Relaxed structures: P-43m Cu3VSe4(100) on Fd-3m Si(110)

4 cells of Cu3VSe4(100) on 6 of Si(110), with [001] along [001]; the film is strained by +3.9% and −2.1% in the plane and −0.3% along its normal. The learned potential PET-MAD placed the film on the substrate, for up to three pairs of terminations. DFT then relaxed up to 6 Å on each side of the interface, with the rest of the substrate held and the rest of the film rigid, and the same atoms of each slab alone.

The interface (48 Cu, 12 H, 64 Se, 144 Si and 16 V atoms), relaxed in r2SCAN+rVV10:
284
Lattice="0 10.862 0 -11.5209 0 0 0 0 60.48" pbc="T T F"
H -11.513 2.223 7.711
H -7.673 2.223 7.711
H -3.832 2.223 7.711
H -9.589 4.58 7.711
H -5.749 4.58 7.711
H -1.909 4.58 7.711
H -11.513 7.654 7.711
H -7.673 7.654 7.711
H -3.832 7.654 7.711
H -9.589 10.011 7.711
H -5.749 10.011 7.711
H -1.909 10.011 7.711
Si -9.593 0.02 8.926
Si -5.753 0.02 8.926
Si -1.913 0.02 8.926
Si -11.513 1.355 8.927
Si -7.672 1.355 8.927
Si -3.832 1.355 8.927
Si -9.593 5.451 8.926
Si -5.753 5.451 8.926
Si -1.913 5.451 8.926
Si -11.513 6.786 8.927
Si -7.672 6.786 8.927
Si -3.832 6.786 8.927
Si -11.515 2.723 10.827
Si -7.675 2.723 10.827
Si -3.834 2.723 10.827
Si -9.594 4.077 10.825
Si -5.754 4.077 10.825
Si -1.914 4.077 10.825
Si -11.515 8.154 10.827
Si -7.675 8.154 10.827
Si -3.834 8.154 10.827
Si -9.594 9.508 10.825
Si -5.754 9.508 10.825
Si -1.914 9.508 10.825
Si -9.599 0.004 12.741
Si -5.758 0.004 12.741
Si -1.918 0.004 12.741
Si -11.517 1.359 12.739
Si -7.677 1.359 12.739
Si -3.836 1.359 12.739
Si -9.599 5.435 12.741
Si -5.758 5.435 12.741
Si -1.918 5.435 12.741
Si -11.517 6.79 12.739
Si -7.677 6.79 12.739
Si -3.836 6.79 12.739
Si -7.681 2.716 14.654
Si -3.84 2.716 14.654
Si 0 2.716 14.654
Si -9.601 4.073 14.654
Si -5.76 4.073 14.654
Si -1.92 4.073 14.654
Si -7.681 8.146 14.654
Si -3.84 8.146 14.654
Si 0 8.146 14.654
Si -9.601 9.504 14.654
Si -5.76 9.504 14.654
Si -1.92 9.504 14.654
Si -9.601 0 16.574
Si -5.76 0 16.574
Si -1.92 0 16.574
Si -7.681 1.358 16.574
Si -3.84 1.358 16.574
Si 0 1.358 16.574
Si -9.601 5.431 16.574
Si -5.76 5.431 16.574
Si -1.92 5.431 16.574
Si -7.681 6.789 16.574
Si -3.84 6.789 16.574
Si 0 6.789 16.574
Si -7.681 2.716 18.494
Si -3.84 2.716 18.494
Si 0 2.716 18.494
Si -9.601 4.073 18.494
Si -5.76 4.073 18.494
Si -1.92 4.073 18.494
Si -7.681 8.146 18.494
Si -3.84 8.146 18.494
Si 0 8.146 18.494
Si -9.601 9.504 18.494
Si -5.76 9.504 18.494
Si -1.92 9.504 18.494
Si -9.601 0 20.414
Si -5.76 0 20.414
Si -1.92 0 20.414
Si -7.681 1.358 20.414
Si -3.84 1.358 20.414
Si 0 1.358 20.414
Si -9.601 5.431 20.414
Si -5.76 5.431 20.414
Si -1.92 5.431 20.414
Si -7.681 6.789 20.414
Si -3.84 6.789 20.414
Si 0 6.789 20.414
Si -7.681 2.716 22.334
Si -3.84 2.716 22.334
Si 0 2.716 22.334
Si -9.601 4.073 22.334
Si -5.76 4.073 22.334
Si -1.92 4.073 22.334
Si -7.681 8.146 22.334
Si -3.84 8.146 22.334
Si 0 8.146 22.334
Si -9.601 9.504 22.334
Si -5.76 9.504 22.334
Si -1.92 9.504 22.334
Si -9.601 0 24.255
Si -5.76 0 24.255
Si -1.92 0 24.255
Si -7.681 1.358 24.255
Si -3.84 1.358 24.255
Si 0 1.358 24.255
Si -9.601 5.431 24.255
Si -5.76 5.431 24.255
Si -1.92 5.431 24.255
Si -7.681 6.789 24.255
Si -3.84 6.789 24.255
Si 0 6.789 24.255
Si -3.836 8.174 26.122
Si -5.767 9.477 26.123
Si -11.509 2.697 26.223
Si -7.7 2.714 26.166
Si -3.836 2.727 26.175
Si -9.616 4.089 26.222
Si -5.764 4.059 26.175
Si -1.903 4.074 26.166
Si -11.506 8.137 26.2
Si -7.703 8.142 26.181
Si -9.617 9.514 26.199
Si -1.899 9.508 26.181
Si -7.661 1.261 28.005
Si -3.879 1.294 28.048
Si -5.727 5.5 28.046
Si -1.943 5.526 28.005
Si -1.917 0.043 28.089
Si -7.691 6.746 28.09
Si -3.848 6.896 28.053
Si -5.755 10.755 28.053
Si -0.001 1.38 28.218
Si -9.604 5.405 28.217
Si -11.514 6.823 28.18
Si -9.611 10.826 28.179
Si -3.801 2.85 29.748
Si -5.792 3.896 29.695
Si -7.482 8.118 29.946
Si -2.128 9.533 29.946
Si -7.613 2.5 29.964
Si -1.996 4.285 29.96
Si -0.11 2.876 30.079
Si -9.498 3.911 30.078
Si -3.882 8.018 30.101
Si -0.126 8.31 30.058
Si -9.484 9.341 30.058
Si -5.726 9.63 30.1
Cu -7.01 0.498 31.105
Cu -2.596 6.285 31.102
Se -6.666 7.24 32.14
Se -2.951 10.413 32.138
Se -0.583 7.319 32.316
Se -9.038 10.331 32.315
Se -0.347 2.143 32.442
Se -9.272 4.645 32.442
Se -6.172 2.029 32.672
Se -3.447 4.762 32.668
Cu -7.742 8.78 33.635
Cu -1.88 8.871 33.635
Cu -10.482 0.713 33.786
V -1.758 0.737 33.753
Cu -7.764 3.374 33.816
Cu -1.86 3.414 33.814
Cu -10.661 6.074 33.787
V -7.862 6.051 33.753
V -7.575 0.628 33.86
Cu -4.707 0.574 33.898
Cu -4.913 6.212 33.897
V -2.046 6.16 33.861
Se -3.227 1.958 35.122
Se -6.395 4.83 35.123
Se -9.182 7.472 35.07
Se -3.379 7.635 35.093
Se -6.243 10.015 35.093
Se -0.44 10.178 35.071
Se -9.006 1.914 35.212
Se -0.616 4.873 35.212
Cu -1.855 0.6 36.531
Cu -7.769 6.188 36.531
Cu -7.574 0.547 36.556
Cu -2.048 6.24 36.556
Se -6.305 2.012 37.946
Se -0.544 2.012 37.946
Se -9.08 4.776 37.944
Se -3.32 4.776 37.944
Se -6.305 7.443 37.946
Se -0.544 7.443 37.946
Se -9.08 10.207 37.944
Se -3.32 10.207 37.944
Cu -10.573 0.676 39.286
V -7.692 0.678 39.295
Cu -4.812 0.676 39.286
V -1.931 0.678 39.295
Cu -7.696 3.393 39.307
Cu -1.935 3.393 39.307
Cu -10.573 6.107 39.286
V -7.692 6.109 39.295
Cu -4.812 6.107 39.286
V -1.931 6.109 39.295
Cu -7.696 8.825 39.307
Cu -1.935 8.825 39.307
Se -9.094 1.998 40.645
Se -3.333 1.998 40.645
Se -6.293 4.787 40.647
Se -0.533 4.787 40.647
Se -9.094 7.429 40.645
Se -3.333 7.429 40.645
Se -6.293 10.218 40.647
Se -0.533 10.218 40.647
Cu -7.694 0.679 42.059
Cu -1.933 0.679 42.059
Cu -7.694 6.11 42.059
Cu -1.933 6.11 42.059
Se -6.305 2.012 43.477
Se -0.544 2.012 43.477
Se -9.08 4.776 43.475
Se -3.32 4.776 43.475
Se -6.305 7.443 43.477
Se -0.544 7.443 43.477
Se -9.08 10.207 43.475
Se -3.32 10.207 43.475
Cu -10.573 0.676 44.817
V -7.692 0.678 44.826
Cu -4.812 0.676 44.817
V -1.931 0.678 44.826
Cu -7.696 3.393 44.838
Cu -1.935 3.393 44.838
Cu -10.573 6.107 44.817
V -7.692 6.109 44.826
Cu -4.812 6.107 44.817
V -1.931 6.109 44.826
Cu -7.696 8.825 44.838
Cu -1.935 8.825 44.838
Se -9.094 1.998 46.176
Se -3.333 1.998 46.176
Se -6.293 4.787 46.178
Se -0.533 4.787 46.178
Se -9.094 7.429 46.176
Se -3.333 7.429 46.176
Se -6.293 10.218 46.178
Se -0.533 10.218 46.178
Cu -7.694 0.679 47.591
Cu -1.933 0.679 47.591
Cu -7.694 6.11 47.591
Cu -1.933 6.11 47.591
Se -6.304 2.01 49.018
Se -0.535 2.006 48.994
Se -9.086 4.781 48.997
Se -3.317 4.775 49.022
Se -6.296 7.437 48.994
Se -0.543 7.441 49.018
Se -9.077 10.206 49.022
Se -3.325 10.212 48.997
V -1.928 0.678 50.303
V -7.688 6.109 50.303
Cu -4.837 0.639 50.357
Cu -10.541 0.726 50.356
V -7.688 0.677 50.393
Cu -7.73 3.382 50.372
Cu -1.887 3.405 50.374
Cu -10.598 6.07 50.357
V -1.927 6.108 50.393
Cu -4.78 6.157 50.356
Cu -7.648 8.836 50.374
Cu -1.969 8.813 50.372
Se -9.041 1.962 51.744
Se -3.36 2.033 51.69
Se -6.256 4.756 51.692
Se -0.571 4.821 51.742
Se -3.281 7.393 51.744
Se -9.121 7.464 51.69
Se -0.495 10.187 51.692
Se -6.331 10.252 51.742
Cu -1.934 0.674 52.837
Cu -7.695 6.105 52.837

The strained slab of P-43m Cu3VSe4(100) alone (48 Cu, 64 Se and 16 V atoms), relaxed in r2SCAN+rVV10:
128
Lattice="0 10.862 0 -11.5209 0 0 0 0 34.56" pbc="T T F"
Cu -7.701 0.681 6.521
Cu -1.935 6.104 6.521
Se -0.579 1.962 7.609
Se -9.052 4.823 7.608
Se -6.34 7.392 7.608
Se -3.291 10.255 7.607
Se -6.264 2.033 7.663
Se -3.37 4.751 7.663
Se -0.503 7.462 7.662
Se -9.13 10.183 7.662
Cu -4.785 0.634 8.996
Cu -10.606 0.718 8.997
V -7.696 0.677 9.039
V -1.935 0.677 8.958
Cu -7.74 3.402 8.978
Cu -1.893 3.383 8.979
Cu -10.546 6.066 8.997
V -7.696 6.108 8.958
Cu -4.845 6.15 8.997
V -1.936 6.108 9.039
Cu -7.653 8.814 8.976
Cu -1.98 8.833 8.976
Se -3.323 2.018 10.33
Se -6.309 4.766 10.329
Se -9.083 7.45 10.329
Se -0.548 10.196 10.329
Se -9.093 2.008 10.352
Se -0.538 4.777 10.352
Se -3.333 7.44 10.351
Se -6.298 10.207 10.351
Cu -1.931 0.68 11.739
Cu -7.692 6.112 11.739
Cu -7.691 0.68 11.759
Cu -1.932 6.112 11.759
Se -6.303 2.014 13.161
Se -0.543 2.014 13.161
Se -9.079 4.778 13.159
Se -3.318 4.778 13.159
Se -6.303 7.444 13.161
Se -0.543 7.444 13.161
Se -9.079 10.209 13.159
Se -3.318 10.209 13.159
Cu -10.571 0.678 14.501
V -7.69 0.68 14.51
Cu -4.811 0.678 14.501
V -1.93 0.68 14.51
Cu -7.694 3.395 14.522
Cu -1.934 3.395 14.522
Cu -10.571 6.109 14.501
V -7.69 6.111 14.51
Cu -4.811 6.109 14.501
V -1.93 6.111 14.51
Cu -7.694 8.826 14.522
Cu -1.934 8.826 14.522
Se -9.092 2 15.86
Se -3.332 2 15.86
Se -6.292 4.789 15.862
Se -0.531 4.789 15.862
Se -9.092 7.431 15.86
Se -3.332 7.431 15.86
Se -6.292 10.22 15.862
Se -0.531 10.22 15.862
Cu -7.692 0.68 17.274
Cu -1.932 0.68 17.274
Cu -7.692 6.111 17.274
Cu -1.932 6.111 17.274
Se -6.303 2.014 18.692
Se -0.543 2.014 18.692
Se -9.079 4.778 18.69
Se -3.318 4.778 18.69
Se -6.303 7.444 18.692
Se -0.543 7.444 18.692
Se -9.079 10.209 18.69
Se -3.318 10.209 18.69
Cu -10.571 0.678 20.032
V -7.69 0.68 20.041
Cu -4.811 0.678 20.032
V -1.93 0.68 20.041
Cu -10.571 6.109 20.032
V -7.69 6.111 20.041
Cu -4.811 6.109 20.032
V -1.93 6.111 20.041
Cu -7.694 3.395 20.053
Cu -1.934 3.395 20.053
Cu -7.694 8.826 20.053
Cu -1.934 8.826 20.053
Se -9.092 2 21.391
Se -3.332 2 21.391
Se -6.292 4.789 21.393
Se -0.531 4.789 21.393
Se -9.092 7.431 21.391
Se -3.332 7.431 21.391
Se -6.292 10.22 21.393
Se -0.531 10.22 21.393
Cu -7.692 0.68 22.806
Cu -1.932 0.68 22.806
Cu -7.692 6.111 22.806
Cu -1.932 6.111 22.806
Se -6.302 2.012 24.233
Se -0.534 2.008 24.209
Se -9.084 4.783 24.212
Se -3.315 4.777 24.237
Se -6.294 7.439 24.209
Se -0.542 7.443 24.233
Se -9.075 10.208 24.237
Se -3.324 10.214 24.212
V -1.926 0.68 25.518
V -7.687 6.111 25.518
Cu -4.836 0.641 25.573
Cu -10.539 0.728 25.571
V -7.686 0.679 25.608
Cu -7.728 3.384 25.587
Cu -1.886 3.407 25.589
Cu -10.596 6.072 25.573
V -1.926 6.11 25.608
Cu -4.779 6.159 25.571
Cu -7.646 8.838 25.589
Cu -1.968 8.815 25.587
Se -3.359 2.034 26.905
Se -6.254 4.758 26.907
Se -9.119 7.465 26.905
Se -0.494 10.189 26.907
Se -9.04 1.963 26.959
Se -0.57 4.823 26.957
Se -3.279 7.394 26.959
Se -6.33 10.254 26.957
Cu -1.933 0.676 28.052
Cu -7.693 6.107 28.052
